Relaxed structures: amorphous Hf91La9 oxynitride with 23% N

A learned potential made each cell by melting and quenching, and DFT then relaxed it at 0 K.

A cell of the glass, with its volume free (Hf34La3N15O50), relaxed in r2SCAN+rVV10:
102
Lattice="10.9131 0 0 0 10.9131 0 0 0 10.9131" pbc="T T T"
Hf 10.014 7.259 0.046
Hf 2.685 0.891 0.07
O 6.224 9.406 0.076
O 9.635 2.555 0.226
N 4.433 7.32 0.236
O 4.733 0.628 0.264
O 6.577 2.859 0.252
O 8.116 0.204 0.42
O 0.532 0.53 0.419
N 2.634 9.719 0.448
Hf 5.153 5.353 0.911
O 9.897 5.377 0.877
Hf 4.475 9.289 1.195
Hf 8.269 3.685 1.436
Hf 8.046 9.28 1.379
Hf 0.401 2.351 1.56
O 4.446 3.582 1.735
Hf 5.477 1.801 1.786
O 6.954 5.168 1.931
Hf 1.443 8.506 1.934
N 10.008 8.297 1.982
O 2.597 1.522 2.055
N 1.379 4.035 2.27
O 5.558 10.642 2.645
O 7.24 2.296 2.685
O 4.707 6.255 2.725
N 9.738 3.5 2.817
Hf 10.802 5.371 2.753
O 3.46 8.611 2.829
O 1.492 6.798 3.014
N 7.128 8.38 3.01
O 0.022 1.243 3.212
Hf 3.012 3.343 3.217
O 1.24 9.932 3.231
Hf 6.535 6.385 3.571
O 4.797 2.01 3.734
N 8.9 6.131 3.713
O 8.773 10.332 3.675
Hf 9.126 8.083 3.924
Hf 3.336 6.963 4.254
Hf 6.821 10.177 4.332
La 3.27 10.86 4.265
Hf 10.714 10.526 4.47
Hf 6.678 2.646 4.647
Hf 10.588 2.671 4.562
N 3.417 4.823 4.634
N 6.778 4.671 4.794
O 1.746 2.69 4.857
O 10.861 4.671 5.048
N 5.258 6.913 5.331
Hf 8.778 5.018 5.364
N 10.459 8.651 5.402
O 8.697 2.927 5.467
O 3.276 8.633 5.606
O 5.19 10.292 5.606
O 7.368 8.849 5.734
O 1.462 10.523 5.685
O 7.179 0.936 5.752
O 1.766 6.59 5.795
O 10.348 1.082 5.961
Hf 1.902 4.556 5.992
O 5.267 2.838 6.092
Hf 5.056 4.93 6.074
Hf 1.446 8.514 6.434
O 8.702 6.457 6.633
O 3.19 1.008 6.688
Hf 5.452 8.455 6.719
Hf 5.111 1.081 7.115
Hf 1.242 0.935 7.29
O 3.417 4.755 7.346
Hf 8.542 1.766 7.386
O 1.317 3.103 7.522
La 9.114 8.805 7.537
O 6.23 4.756 7.702
O 0.424 9.884 7.809
O 8.768 3.874 7.959
O 7.047 7.702 8.117
O 5.526 10.232 8.243
N 6.731 1.914 8.409
Hf 7.906 5.727 8.366
O 4.609 7.445 8.396
O 2.026 8.002 8.373
O 10.33 1.676 8.581
N 8.413 10.841 8.588
O 4.269 2.244 8.869
Hf 2.801 3.612 9.025
O 2.078 0.328 9.097
O 9.685 6.393 9.156
O 1.597 5.312 9.25
Hf 5.866 3.605 9.36
La 10.621 4.033 9.421
Hf 6.697 0.223 9.625
Hf 3.137 6.631 9.573
Hf 1.308 9.37 9.649
Hf 6.143 7.595 9.935
N 4.138 4.76 10.052
O 10.242 9.323 10.113
Hf 9.77 0.513 10.175
N 6.744 5.584 10.155
O 1.695 2.734 10.546
O 1.175 7.573 10.905
O 8.091 7.873 10.895

A cell of the glass, with its volume free (Hf34La3N15O50), relaxed in r2SCAN+rVV10:
102
Lattice="10.9357 0 0 0 10.9357 0 0 0 10.9357" pbc="T T T"
O 8.676 4.207 0.09
Hf 10.631 5.273 0.082
La 7.303 6.495 0.147
Hf 8.143 0.024 0.193
Hf 5.239 9.426 0.285
O 10.079 10.461 0.418
Hf 4.888 1.96 0.682
O 1.018 3.743 0.732
O 9.61 7.231 0.715
O 6.257 0.126 0.949
Hf 2.925 4.916 1.018
N 1.309 6.259 1.22
O 1.467 8.841 1.173
O 6.635 8.215 1.84
N 6.514 2.711 1.942
O 4.082 8.837 1.924
Hf 8.454 3.677 2.097
O 10.031 5.07 2.115
N 4.517 5.629 2.124
N 1.705 0.263 2.282
Hf 10.51 0.302 2.322
O 4.457 0.813 2.365
O 8.25 10.868 2.388
N 10.022 2.324 2.505
Hf 10.724 7.167 2.498
O 7.098 5.222 2.634
N 2.855 3.428 2.741
Hf 0.653 3.857 2.889
Hf 5.142 7.348 2.876
Hf 2.446 9.384 2.93
O 10.031 9.162 2.995
Hf 6.457 0.886 3.117
Hf 5.358 4.029 3.156
Hf 3.034 1.549 3.519
Hf 7.986 8.906 3.472
O 8.912 7.038 3.557
O 0.663 5.74 3.882
O 1.132 8.262 4.015
O 6.163 9.988 3.99
O 5.026 2.191 4.217
O 10.503 0.362 4.347
O 8.752 3.933 4.256
O 3.305 10.344 4.55
Hf 7.795 5.683 4.611
O 3.751 7.626 4.554
O 7.632 1.405 4.708
N 6.285 7.308 4.656
Hf 9.589 2.128 4.84
O 0.595 3.073 4.774
N 5.89 4.53 5.146
Hf 10.613 9.383 5.191
Hf 1.478 6.654 5.39
N 8.595 9.302 5.424
Hf 5.053 9.188 5.468
O 2.787 1.814 5.561
O 2.992 5.262 5.562
Hf 4.814 6.101 5.784
Hf 5.2 2.655 6.223
Hf 1.945 3.523 6.385
O 8.647 6.226 6.352
O 0.023 7.687 6.357
O 0.829 10.428 6.49
Hf 2.758 10.891 6.536
N 4.966 0.477 6.73
O 9.48 1.515 6.709
O 0.727 5.179 6.671
La 7.531 0.287 6.92
O 3.487 8.946 6.939
Hf 8.157 8.06 7.067
N 6.209 8.658 7.098
O 6.705 2.532 7.509
N 3.851 3.438 7.545
O 4.793 6.309 7.764
O 1.179 2.497 7.856
Hf 10.148 5.689 7.921
O 8.853 4.223 8.125
O 9.169 9.563 8.168
La 10.753 0.554 8.405
O 2.702 0.397 8.511
Hf 4.72 8.273 8.489
Hf 4.633 0.883 8.768
O 8.625 7.069 8.863
Hf 4.443 4.685 9.116
Hf 7.669 3.207 9.244
O 5.529 10.113 9.237
O 0.153 4.285 9.325
N 0.14 6.801 9.527
O 8.539 1.325 9.6
O 0.756 9.406 9.613
O 6.329 4.699 9.745
Hf 1.638 3.006 9.812
O 5.945 1.955 9.929
Hf 9.819 8.506 9.898
N 3.126 5.918 10.066
O 3.339 8.93 10.115
O 5.569 7.667 10.245
O 0.99 1.271 10.419
Hf 1.843 7.453 10.471
N 3.596 3.288 10.604
O 7.85 9.155 10.561
O 3.877 0.334 10.848
Hf 1.953 10.501 10.873

A cell of the glass, with its volume free (Hf32La4N14O49), relaxed in r2SCAN+rVV10:
99
Lattice="10.8501 0 0 0 10.8501 0 0 0 10.8501" pbc="T T T"
O 6.082 10.152 0.109
O 9.84 2.836 0.316
O 5.016 4.512 0.26
O 2.952 6.138 0.31
O 2.478 3.219 0.425
O 10.767 5.43 0.513
O 8.048 8.105 0.483
O 1.144 8.928 0.557
O 5.32 7.721 0.749
La 3.648 9.445 0.732
O 8.294 0.583 0.788
Hf 9.279 9.56 1.209
Hf 7.992 2.679 1.34
Hf 4.376 2.746 1.368
La 8.661 6.148 1.545
Hf 4.583 6.135 1.658
La 0.923 1.681 2.026
N 6.133 1.978 2.16
O 7.325 4.343 2.23
La 1.396 5.595 2.203
Hf 6.519 10.795 2.171
O 10.279 7.823 2.329
O 2.341 10.56 2.444
O 3.738 4.461 2.535
N 10.506 10.651 2.479
O 3.108 7.314 2.568
O 8.061 9.707 2.82
O 4.825 10.039 2.816
Hf 0.927 9.151 2.857
O 3.32 1.9 2.957
N 8.893 2.194 3.21
N 1.197 3.52 3.531
O 10.191 5.478 3.545
O 5.348 6.532 3.546
O 7.888 6.871 3.68
Hf 6.812 2.73 4.092
Hf 3.52 0.056 4.192
Hf 9.208 0.074 4.211
O 6.927 0.619 4.177
Hf 3.142 3.549 4.28
Hf 10.138 3.543 4.255
O 2.457 8.878 4.367
Hf 9.698 7.235 4.527
Hf 3.796 7.318 4.585
N 10.549 9.162 4.666
O 5.468 4.12 4.868
O 8.145 4.188 4.946
O 2.773 5.675 4.958
Hf 6.757 5.847 5.005
O 4.488 1.749 5.116
O 10.465 1.447 5.195
O 4.796 9.962 5.631
O 0.579 6.862 5.777
N 2.093 0.054 5.969
N 8.308 10.138 6.025
Hf 6.508 0.169 6.105
O 8.512 6.703 6.078
O 5.299 6.87 6.082
Hf 1.153 8.902 6.06
O 7.106 2.148 6.175
N 2.442 3.345 6.264
O 10.543 3.805 6.267
Hf 0.992 1.686 6.651
Hf 1.409 5.21 6.751
O 3.059 8.356 6.832
Hf 8.478 3.389 6.883
Hf 4.321 2.628 6.975
N 7.267 4.804 7.547
Hf 3.671 10.345 7.482
N 5.255 0.835 7.757
Hf 4.386 7.137 7.831
Hf 9.023 9.752 7.842
O 2.83 1.518 7.915
O 0.133 8.874 7.882
O 10.733 0.65 8.136
N 2.794 5.891 8.118
Hf 8.598 6.382 8.051
O 10.507 5.673 8.193
N 7.922 8.213 8.503
O 9.47 2.912 8.578
O 4.666 3.745 8.639
O 7.864 0.381 8.688
O 4.857 8.937 8.736
O 1.422 3.627 9.095
O 5.7 6.46 9.269
O 2.636 10.289 9.318
Hf 6.491 4.453 9.49
Hf 6.034 0.957 9.688
Hf 0.759 9.748 9.654
Hf 9.374 1.283 9.815
Hf 2.399 1.695 9.846
Hf 10.429 4.363 9.764
Hf 3.138 4.761 9.787
O 8.371 5.322 9.96
Hf 6.5 8.294 10.01
O 9.659 10 10.054
N 7.13 2.61 10.156
O 0.722 0.847 10.561
N 4.187 1.266 10.744

A cell of the glass, with its volume free (Hf33La3N15O48), relaxed in r2SCAN+rVV10:
99
Lattice="10.8784 0 0 0 10.8784 0 0 0 10.8784" pbc="T T T"
O 4.425 0.098 0.15
Hf 6.986 5.803 0.063
N 9.726 3.363 0.249
Hf 8.69 8.667 0.419
Hf 6.406 0.07 0.482
La 0.099 1.082 0.56
Hf 0.126 5.205 0.587
O 10.55 7.726 0.583
O 4.51 4.33 0.877
O 1.754 6.571 0.984
O 1.482 3.891 1.157
Hf 8.025 2.64 1.266
Hf 3.661 7.423 1.425
O 5.562 6.615 1.468
O 8.07 7.055 1.71
O 2.125 8.876 1.674
O 7.137 4.389 1.792
N 7.445 9.679 1.862
O 6.508 1.37 2.108
O 9.139 1.429 2.508
N 10.528 5.698 2.487
O 4.672 8.874 2.463
Hf 0.559 7.721 2.576
La 3.409 0.182 2.673
O 1.039 1.213 2.657
Hf 5.217 4.741 2.772
Hf 6.474 7.982 2.831
O 10.574 9.5 2.766
O 3.558 6.045 2.936
O 4.136 2.806 3.288
Hf 7.745 0.23 3.368
Hf 8.69 5.891 3.44
La 0.467 3.461 3.508
N 6.653 6.076 3.868
Hf 0.212 0.023 4.184
O 2.083 10.132 4.186
O 9.056 4.091 4.32
O 1.45 7.326 4.412
O 9.156 7.502 4.512
O 6.694 9.153 4.558
O 9.086 10.409 4.73
O 7.168 1.536 4.925
O 2.041 4.491 4.928
O 4.662 4.761 4.876
Hf 3.116 6.204 4.89
O 4.546 0.002 5.087
Hf 3.492 3.035 5.134
O 10.209 1.833 5.237
N 1.91 1.715 5.324
O 4.796 7.3 5.288
Hf 8.493 2.882 5.825
Hf 8.383 8.899 5.83
Hf 6.202 5.835 5.934
Hf 5.044 9.097 6.065
Hf 2.64 10.861 6.149
Hf 1.119 8.066 6.333
O 2.972 8.839 6.295
N 0.508 10.05 6.296
Hf 6.012 0.944 6.518
O 7.146 4.187 6.478
O 4.792 2.544 6.588
O 10.67 6.381 6.743
O 7.564 7.141 6.922
Hf 0.474 1.989 6.955
O 2.463 6.42 6.975
N 6.805 9.94 7.086
O 9.832 3.456 7.378
O 4.259 0.088 7.64
O 1.692 3.388 7.574
N 4.991 5.277 7.575
N 7.39 1.864 7.761
N 9.174 9.136 7.83
Hf 1.072 5.176 7.879
O 4.885 8.205 7.873
O 1.757 0.686 7.956
Hf 5.799 3.564 8.195
Hf 9.684 7.166 8.37
Hf 0.205 10.124 8.448
O 10.044 1.103 8.493
Hf 3.936 6.603 8.621
N 0.756 8.074 8.57
Hf 8.137 0.027 8.701
Hf 6.766 8.136 8.656
Hf 8.785 3.037 9.236
Hf 3.351 0.712 9.429
O 4.311 2.6 9.356
O 2.502 5.217 9.436
O 10.608 5.501 9.371
N 7.202 4.209 9.625
O 5.675 6.717 9.754
N 8.26 7.124 9.893
N 7.122 9.62 9.99
O 1.67 10.255 10.061
O 3.382 7.797 10.304
O 9.867 10.063 10.29
N 7.813 1.395 10.476
Hf 1.442 8.308 10.539
O 2.168 1.866 10.601
Hf 3.043 3.697 10.685

A cell of the glass, with its volume free (Hf34La3N15O50), relaxed in r2SCAN+rVV10:
102
Lattice="10.8163 0 0 0 10.8163 0 0 0 10.8163" pbc="T T T"
O 1.027 2.323 0.14
O 6.536 8.181 0.17
Hf 10.058 3.646 0.307
O 9.748 0.615 0.351
Hf 2.343 4.181 0.354
N 1.409 10.128 0.485
N 9.064 5.438 0.577
O 4.035 8.396 0.585
O 6.996 0.496 0.801
Hf 5.705 2.185 0.76
Hf 2.573 1.069 0.967
N 8.181 2.782 0.967
Hf 5.61 9.799 1.056
Hf 10.284 9.496 1.249
O 3.251 5.775 1.33
N 0.125 7.443 1.391
Hf 7.29 4.698 1.498
O 0.566 4.485 1.657
N 4.538 0.819 1.788
O 5.699 6.121 1.824
La 2.24 8.152 1.974
N 2.872 3.209 2.283
O 5.727 3.456 2.346
Hf 8.701 1.427 2.491
Hf 9.831 6.022 2.528
O 8.853 10.265 2.598
N 2.132 0.606 2.922
Hf 4.283 4.818 2.877
O 8.781 7.671 3.022
O 5.894 9.401 3.003
O 0.352 9.581 3.244
N 8.071 5.07 3.34
N 10.377 2.118 3.399
Hf 1.108 3.556 3.472
Hf 3.738 1.636 3.61
O 7.238 1.501 3.892
La 6.608 7.257 3.864
O 0.188 5.313 4.058
Hf 9.52 9.033 4.247
O 2.667 5.043 4.271
O 2.593 7.901 4.256
Hf 0.809 0.649 4.411
O 5.32 5.448 4.5
Hf 6.341 10.668 4.578
O 4.359 0.078 4.874
O 4.699 3.024 4.868
La 7.003 3.877 5.128
O 7.7 9.329 5.145
N 2.021 2.386 5.155
Hf 1.433 6.524 5.192
N 10.486 7.588 5.434
O 5.083 8.234 5.609
Hf 3.32 9.241 5.648
O 9.983 10.506 5.727
Hf 3.286 3.971 5.933
N 1.706 10.471 6.046
O 7.28 6.454 6.32
O 6.674 0.497 6.545
O 1.387 5.1 6.719
O 2.184 7.799 6.778
Hf 9.252 6.649 6.892
O 9.362 4.583 7.042
O 3.928 5.674 7.015
Hf 0.379 8.988 6.998
Hf 8.427 10.408 7.087
Hf 5.466 7.049 7.18
Hf 2.555 1.15 7.362
O 4.528 1.684 7.625
O 6.289 4.042 7.644
N 9.078 8.634 7.606
O 3.712 10.016 7.643
O 2.847 3.327 7.831
Hf 0.216 3.855 7.934
O 6.236 8.839 7.87
O 0.721 1.926 7.984
O 0.243 7.013 8.096
Hf 5.525 0.017 8.287
Hf 2.322 6.321 8.396
O 9.488 0.663 8.497
O 0.989 9.703 8.715
O 3.995 7.585 8.85
Hf 4.716 3.394 8.86
Hf 7.548 4.731 9.036
O 8.761 6.412 8.972
O 6.334 6.519 9.02
O 7.42 10.402 9.136
O 9.141 3.199 9.297
Hf 7.678 8.255 9.284
O 2.504 0.701 9.404
O 6.231 1.904 9.498
Hf 0.439 0.607 9.642
Hf 2.91 9.31 9.629
N 0.72 4.809 9.699
O 3.574 5.125 9.681
Hf 8.179 1.28 9.993
O 1.784 7.488 10.025
O 4.682 10.395 10.083
Hf 10.543 6.832 10.219
O 9.405 8.623 10.422
N 6.098 4.413 10.459
O 3.841 2.696 10.659
Hf 4.962 6.563 10.665

A cell of the glass, with its volume free (Hf32La4N14O49), relaxed in r2SCAN+rVV10:
99
Lattice="10.9102 0 0 0 10.9102 0 0 0 10.9102" pbc="T T T"
O 9.276 8.167 0.028
O 3.067 3.343 0.267
Hf 7.977 3.824 0.385
O 6.016 4.658 0.578
Hf 2.44 5.239 0.605
O 8.98 5.527 0.559
Hf 8.319 9.793 0.693
La 4.403 8.577 0.858
Hf 10.492 0.953 0.969
O 9.83 2.938 1.015
Hf 2.86 1.372 1.233
O 6.315 10.113 1.299
O 5.505 1.7 1.662
La 10.365 7.058 1.758
N 8.62 0.636 1.998
Hf 4.998 3.664 2.01
O 10.863 10.135 2.045
O 1.014 4.885 2.064
O 3.417 10.551 2.131
O 1.059 1.721 2.164
O 7.231 3.419 2.306
O 3.596 5.356 2.28
O 5.784 7.445 2.447
O 8.675 8.805 2.579
O 3.334 2.676 2.79
Hf 0.043 3.372 2.755
Hf 6.996 1.282 3.132
O 8.475 6.309 3.402
O 3.225 8.108 3.602
Hf 9.654 10.386 3.624
Hf 4.543 6.494 3.794
Hf 7.223 8.07 3.824
O 9.524 4.152 3.904
N 5.172 4.276 3.946
Hf 7.303 4.696 4.016
O 0.46 6.935 3.954
Hf 3.954 10.07 4.023
Hf 2.844 3.993 4.296
O 7.703 10.536 4.38
N 5.163 0.861 4.496
O 1.138 3.065 4.463
O 5.599 9.135 4.608
O 10.008 1.337 4.657
N 7.373 2.605 4.776
N 6.262 6.505 4.932
Hf 9.913 6.159 5.095
N 2.981 5.917 5.2
O 10.739 9.678 5.229
Hf 1.854 7.737 5.293
O 8.666 7.845 5.379
O 2.631 9.818 5.522
Hf 5.36 2.66 5.6
Hf 9.193 2.919 5.604
O 8.299 4.971 5.89
La 1.072 0.815 5.994
Hf 6.348 10.73 5.979
O 3.411 3.264 6.106
O 10.681 4.483 6.192
O 0.111 7.239 6.494
O 5.926 4.383 6.676
Hf 6.97 6.204 6.801
Hf 9.642 8.894 6.923
N 5.937 1.54 7.238
Hf 3.627 5.595 7.183
O 5.285 9.5 7.155
O 7.945 10.212 7.218
N 2.691 7.535 7.33
O 8.724 2.554 7.583
O 10.371 10.902 7.612
N 8.092 7.623 7.921
O 2.298 0.082 7.979
O 0.865 2.346 8.018
Hf 0.251 4.219 8.03
O 5.283 6.673 7.956
Hf 3.433 9.311 8.035
Hf 6.738 3.229 8.306
N 2.059 5.034 8.421
O 10.7 8.6 8.644
Hf 8.564 0.681 8.718
Hf 6.551 8.847 8.681
La 3.112 2.412 8.82
O 4.807 4.083 8.886
O 10.38 5.835 8.949
Hf 1.193 7.122 8.876
N 7.493 4.969 9.192
Hf 0.682 10.424 9.257
O 2.074 8.925 9.615
O 4.704 9.156 9.588
Hf 8.677 6.647 9.703
N 7.268 10.357 9.789
Hf 5.584 5.759 9.87
N 7.321 2.176 10.042
N 9.772 0.021 10.233
O 6.656 7.467 10.284
O 4.077 0.936 10.405
O 1.427 0.819 10.702
O 3.878 6.438 10.738
Hf 5.988 0.738 10.813
O 1.161 6.659 10.897
